Relaxed structures: MgCN2

Films of MgCN2 with (010) faces were cut to different thicknesses. Each has the bulk's composition, and bare surfaces. Indices refer to the conventional cell of the ordered crystal (Pnma). The in-plane lattice was held at the bulk's, and all atoms relaxed.

The (010) surface of MgCN2 (Pnma), 4.9 Å film, relaxed in HSE06:
24
Lattice="4.7873 0 0 0 10.8348 0 0 0 16.2584" pbc="T T F"
N 3.786 0.509 6.444
C 2.867 1.306 6.439
N 3.395 5.927 6.444
C 4.314 6.723 6.439
N 1.967 2.143 6.502
N 0.426 7.561 6.502
Mg 2.749 4.035 6.679
Mg 4.432 9.452 6.679
Mg 0.486 1.428 8.129
N 4.19 3.384 8.129
C 0.371 4.121 8.129
N 1.388 4.78 8.129
Mg 1.908 6.846 8.129
N 2.991 8.801 8.129
C 2.023 9.539 8.129
N 1.005 10.197 8.129
Mg 2.749 4.035 9.58
Mg 4.432 9.452 9.58
N 3.786 0.509 9.814
C 2.867 1.306 9.819
N 1.967 2.143 9.756
N 3.395 5.927 9.814
C 4.314 6.723 9.819
N 0.426 7.561 9.756

The (010) surface of MgCN2 (Pnma), 4.9 Å film, relaxed in PBEsol:
24
Lattice="4.7837 0 0 0 10.7981 0 0 0 16.2584" pbc="T T F"
N 3.784 0.51 6.465
C 2.845 1.299 6.453
N 1.928 2.133 6.506
N 3.391 5.909 6.465
C 4.33 6.698 6.453
N 0.464 7.532 6.506
Mg 2.718 4.022 6.679
Mg 4.457 9.421 6.679
Mg 0.452 1.424 8.129
N 4.147 3.361 8.129
C 0.336 4.113 8.129
N 1.363 4.774 8.129
Mg 1.939 6.823 8.129
N 3.029 8.76 8.129
C 2.056 9.512 8.129
N 1.029 10.173 8.129
Mg 2.718 4.022 9.58
Mg 4.457 9.421 9.58
N 3.784 0.51 9.793
C 2.845 1.299 9.805
N 1.928 2.133 9.752
N 3.391 5.909 9.793
C 4.33 6.698 9.805
N 0.464 7.532 9.752

The (010) surface of MgCN2 (Pnma), 4.9 Å film, relaxed in r2SCAN:
24
Lattice="4.7903 0 0 0 10.8189 0 0 0 16.2584" pbc="T T F"
C 2.856 1.303 6.447
C 4.329 6.712 6.447
N 3.787 0.513 6.459
N 1.948 2.137 6.507
N 3.398 5.922 6.459
N 0.447 7.547 6.507
Mg 2.74 4.029 6.68
Mg 4.446 9.438 6.68
Mg 0.465 1.424 8.129
N 4.175 3.376 8.129
C 0.357 4.118 8.129
N 1.379 4.775 8.129
Mg 1.93 6.834 8.129
N 3.01 8.786 8.129
C 2.038 9.527 8.129
N 1.016 10.184 8.129
Mg 2.74 4.029 9.579
Mg 4.446 9.438 9.579
N 3.787 0.513 9.8
C 2.856 1.303 9.811
N 1.948 2.137 9.752
N 3.398 5.922 9.8
C 4.329 6.712 9.811
N 0.447 7.547 9.752

The (010) surface of MgCN2 (Pnma), 4.9 Å film, relaxed in r2SCAN+rVV10:
24
Lattice="4.7745 0 0 0 10.7807 0 0 0 16.2584" pbc="T T F"
N 3.77 0.511 6.464
C 2.835 1.297 6.451
N 1.923 2.128 6.51
N 3.392 5.902 6.464
C 4.327 6.688 6.451
N 0.465 7.518 6.51
Mg 2.721 4.015 6.679
Mg 4.441 9.405 6.679
Mg 0.451 1.421 8.129
N 4.149 3.361 8.129
C 0.344 4.105 8.129
N 1.367 4.763 8.129
Mg 1.936 6.811 8.129
N 3.013 8.752 8.129
C 2.043 9.496 8.129
N 1.02 10.153 8.129
Mg 2.721 4.015 9.579
Mg 4.441 9.405 9.579
N 1.923 2.128 9.748
N 0.465 7.518 9.748
N 3.77 0.511 9.794
C 2.835 1.297 9.807
N 3.392 5.902 9.794
C 4.327 6.688 9.807

The (010) surface of MgCN2 (Pnma), 6.5 Å film, relaxed in HSE06:
32
Lattice="4.7873 0 0 0 10.8348 0 0 0 17.8876" pbc="T T F"
N 3.816 0.468 6.397
C 2.888 1.256 6.398
N 3.365 5.885 6.397
C 4.293 6.673 6.398
N 1.988 2.09 6.467
N 0.406 7.507 6.467
Mg 2.767 3.978 6.825
Mg 4.414 9.395 6.825
Mg 0.439 1.382 7.841
Mg 1.954 6.8 7.841
N 4.217 3.341 8.166
C 0.398 4.085 8.177
N 1.402 4.765 8.188
N 2.964 8.758 8.166
C 1.995 9.503 8.177
N 0.992 10.183 8.188
N 3.796 0.652 9.7
C 2.792 1.332 9.711
N 1.823 2.077 9.722
N 3.385 6.069 9.7
C 4.389 6.75 9.711
N 0.571 7.494 9.722
Mg 2.833 4.035 10.046
Mg 4.348 9.452 10.046
Mg 0.374 1.44 11.062
Mg 2.02 6.857 11.062
N 4.382 3.328 11.42
N 2.799 8.745 11.42
C 0.494 4.162 11.49
N 1.422 4.95 11.491
C 1.899 9.579 11.49
N 0.971 10.367 11.491

The (010) surface of MgCN2 (Pnma), 6.5 Å film, relaxed in PBEsol:
32
Lattice="4.7837 0 0 0 10.7981 0 0 0 17.8876" pbc="T T F"
N 3.809 0.459 6.413
C 2.866 1.246 6.415
N 3.367 5.858 6.413
C 4.309 6.645 6.415
N 1.953 2.081 6.479
N 0.439 7.48 6.479
Mg 2.739 3.962 6.827
Mg 4.436 9.361 6.827
Mg 0.418 1.383 7.87
Mg 1.974 6.782 7.87
N 4.174 3.328 8.188
C 0.37 4.077 8.195
N 1.389 4.753 8.207
N 3.001 8.727 8.188
C 2.022 9.476 8.195
N 1.003 10.152 8.207
N 3.781 0.646 9.68
C 2.762 1.322 9.693
N 1.782 2.071 9.7
N 3.395 6.045 9.68
C 4.414 6.722 9.693
N 0.609 7.47 9.7
Mg 2.81 4.016 10.018
Mg 4.366 9.416 10.018
Mg 0.347 1.437 11.061
Mg 2.045 6.836 11.061
N 4.344 3.318 11.409
N 2.831 8.717 11.409
C 0.474 4.153 11.472
N 1.417 4.94 11.475
C 1.918 9.552 11.472
N 0.975 10.339 11.475

The (010) surface of MgCN2 (Pnma), 6.5 Å film, relaxed in r2SCAN:
32
Lattice="4.7903 0 0 0 10.8189 0 0 0 17.8876" pbc="T T F"
N 3.814 0.468 6.411
C 2.877 1.253 6.412
N 3.372 5.877 6.411
C 4.308 6.662 6.412
N 1.97 2.086 6.48
N 0.425 7.495 6.48
Mg 2.757 3.973 6.825
Mg 4.428 9.382 6.825
Mg 0.427 1.383 7.864
Mg 1.968 6.793 7.864
N 4.199 3.342 8.178
C 0.384 4.084 8.186
N 1.398 4.756 8.198
N 2.987 8.751 8.178
C 2.011 9.493 8.186
N 0.997 10.166 8.198
N 3.793 0.653 9.69
C 2.78 1.326 9.702
N 1.804 2.068 9.709
N 3.392 6.063 9.69
C 4.406 6.735 9.702
N 0.591 7.477 9.709
Mg 2.822 4.026 10.023
Mg 4.363 9.436 10.023
Mg 0.362 1.437 11.062
Mg 2.033 6.846 11.062
N 4.365 3.324 11.408
N 2.82 8.733 11.408
C 0.482 4.157 11.476
N 1.419 4.941 11.476
C 1.913 9.566 11.476
N 0.977 10.351 11.476

The (010) surface of MgCN2 (Pnma), 6.5 Å film, relaxed in r2SCAN+rVV10:
32
Lattice="4.7745 0 0 0 10.7807 0 0 0 17.8876" pbc="T T F"
N 3.794 0.464 6.419
C 2.855 1.246 6.418
N 3.368 5.855 6.419
C 4.307 6.637 6.418
N 1.945 2.077 6.484
N 0.442 7.468 6.484
Mg 2.738 3.958 6.823
Mg 4.424 9.349 6.823
Mg 0.414 1.379 7.877
Mg 1.974 6.769 7.877
N 4.17 3.329 8.184
C 0.372 4.071 8.191
N 1.388 4.741 8.204
N 2.991 8.72 8.184
C 2.015 9.461 8.191
N 0.999 10.131 8.204
N 3.775 0.65 9.683
C 2.76 1.32 9.696
N 1.783 2.061 9.704
N 3.386 6.04 9.683
C 4.402 6.71 9.696
N 0.604 7.451 9.704
Mg 2.801 4.011 10.011
Mg 4.361 9.402 10.011
Mg 0.351 1.432 11.065
Mg 2.037 6.822 11.065
N 4.333 3.313 11.403
N 2.829 8.703 11.403
C 0.468 4.144 11.47
N 1.407 4.926 11.469
C 1.92 9.534 11.47
N 0.981 10.316 11.469

The (010) surface of MgCN2 (Pnma), 8.1 Å film, relaxed in HSE06:
40
Lattice="4.7873 0 0 0 10.8348 0 0 0 19.5169" pbc="T T F"
N 3.803 0.512 6.434
C 2.87 1.295 6.427
N 3.377 5.93 6.434
C 4.311 6.712 6.427
N 1.963 2.122 6.49
N 0.431 7.54 6.49
Mg 2.745 4.021 6.727
Mg 4.436 9.438 6.727
Mg 0.429 1.407 8.004
Mg 1.964 6.824 8.004
N 4.163 3.404 8.144
C 0.367 4.113 8.142
N 1.398 4.752 8.144
N 3.018 8.822 8.144
C 2.027 9.531 8.142
N 0.995 10.17 8.144
N 3.842 0.709 9.758
C 2.799 1.336 9.758
N 1.779 2.02 9.758
Mg 2.746 4.052 9.758
N 3.339 6.127 9.758
C 4.382 6.753 9.758
N 0.614 7.437 9.758
Mg 4.435 9.47 9.758
N 4.163 3.404 11.373
C 0.367 4.113 11.375
N 1.398 4.752 11.373
N 3.018 8.822 11.373
C 2.027 9.531 11.375
N 0.995 10.17 11.373
Mg 0.429 1.407 11.513
Mg 1.964 6.824 11.513
Mg 2.745 4.021 12.79
Mg 4.436 9.438 12.79
N 1.963 2.122 13.027
N 0.431 7.54 13.027
N 3.803 0.512 13.083
C 2.87 1.295 13.09
N 3.377 5.93 13.083
C 4.311 6.712 13.09

The (010) surface of MgCN2 (Pnma), 8.1 Å film, relaxed in PBEsol:
40
Lattice="4.7837 0 0 0 10.7981 0 0 0 19.5169" pbc="T T F"
C 2.845 1.286 6.447
C 4.33 6.685 6.447
N 3.794 0.506 6.453
N 1.924 2.114 6.504
N 3.382 5.905 6.453
N 0.468 7.513 6.504
Mg 2.719 4.006 6.733
Mg 4.456 9.405 6.733
Mg 0.408 1.408 8.015
Mg 1.984 6.807 8.015
N 4.129 3.382 8.155
C 0.34 4.105 8.152
N 1.38 4.75 8.153
N 3.047 8.781 8.155
C 2.052 9.505 8.152
N 1.012 10.149 8.153
N 3.829 0.699 9.758
C 2.775 1.328 9.758
N 1.748 2.019 9.758
Mg 2.724 4.033 9.758
N 3.347 6.098 9.758
C 4.401 6.727 9.758
N 0.644 7.418 9.758
Mg 4.452 9.432 9.758
N 4.129 3.382 11.362
C 0.34 4.105 11.365
N 1.38 4.75 11.364
N 3.047 8.781 11.362
C 2.052 9.505 11.365
N 1.012 10.149 11.364
Mg 0.408 1.408 11.501
Mg 1.984 6.807 11.501
Mg 2.719 4.006 12.784
Mg 4.456 9.405 12.784
N 1.924 2.114 13.013
N 0.468 7.513 13.013
N 3.794 0.506 13.063
C 2.845 1.286 13.07
N 3.382 5.905 13.063
C 4.33 6.685 13.07

The (010) surface of MgCN2 (Pnma), 8.1 Å film, relaxed in r2SCAN:
40
Lattice="4.7903 0 0 0 10.8189 0 0 0 19.5169" pbc="T T F"
N 3.8 0.512 6.448
C 2.858 1.291 6.441
N 3.386 5.921 6.448
C 4.328 6.7 6.441
N 1.944 2.117 6.503
N 0.451 7.527 6.503
Mg 2.738 4.015 6.732
Mg 4.447 9.424 6.732
Mg 0.417 1.407 8.012
Mg 1.978 6.817 8.012
C 0.356 4.111 8.149
N 1.392 4.75 8.15
C 2.039 9.521 8.149
N 1.003 10.159 8.15
N 4.153 3.397 8.151
N 3.032 8.807 8.151
N 3.838 0.705 9.758
C 2.789 1.33 9.758
N 1.766 2.017 9.758
Mg 2.741 4.042 9.758
N 3.348 6.115 9.758
C 4.397 6.739 9.758
N 0.629 7.426 9.758
Mg 4.445 9.452 9.758
N 4.153 3.397 11.365
C 0.356 4.111 11.368
N 1.392 4.75 11.367
N 3.032 8.807 11.365
C 2.039 9.521 11.368
N 1.003 10.159 11.367
Mg 0.417 1.407 11.505
Mg 1.978 6.817 11.505
Mg 2.738 4.015 12.784
Mg 4.447 9.424 12.784
N 1.944 2.117 13.014
N 0.451 7.527 13.014
N 3.8 0.512 13.068
C 2.858 1.291 13.076
N 3.386 5.921 13.068
C 4.328 6.7 13.076

The (010) surface of MgCN2 (Pnma), 8.1 Å film, relaxed in r2SCAN+rVV10:
40
Lattice="4.7745 0 0 0 10.7807 0 0 0 19.5169" pbc="T T F"
C 2.836 1.285 6.449
C 4.326 6.675 6.449
N 3.78 0.509 6.458
N 1.92 2.109 6.51
N 3.382 5.899 6.458
N 0.468 7.5 6.51
Mg 2.72 4.001 6.736
Mg 4.442 9.391 6.736
Mg 0.405 1.405 8.02
Mg 1.982 6.795 8.02
N 4.128 3.381 8.158
C 0.345 4.099 8.155
N 1.38 4.739 8.156
N 3.034 8.771 8.158
C 2.042 9.489 8.155
N 1.007 10.129 8.156
N 3.817 0.698 9.758
C 2.768 1.324 9.758
N 1.748 2.013 9.758
Mg 2.724 4.026 9.758
N 3.345 6.088 9.758
C 4.394 6.714 9.758
N 0.64 7.403 9.758
Mg 4.438 9.417 9.758
N 4.128 3.381 11.359
C 0.345 4.099 11.362
N 1.38 4.739 11.361
N 3.034 8.771 11.359
C 2.042 9.489 11.362
N 1.007 10.129 11.361
Mg 0.405 1.405 11.497
Mg 1.982 6.795 11.497
Mg 2.72 4.001 12.781
Mg 4.442 9.391 12.781
N 1.92 2.109 13.006
N 0.468 7.5 13.006
N 3.78 0.509 13.059
C 2.836 1.285 13.068
N 3.382 5.899 13.059
C 4.326 6.675 13.068
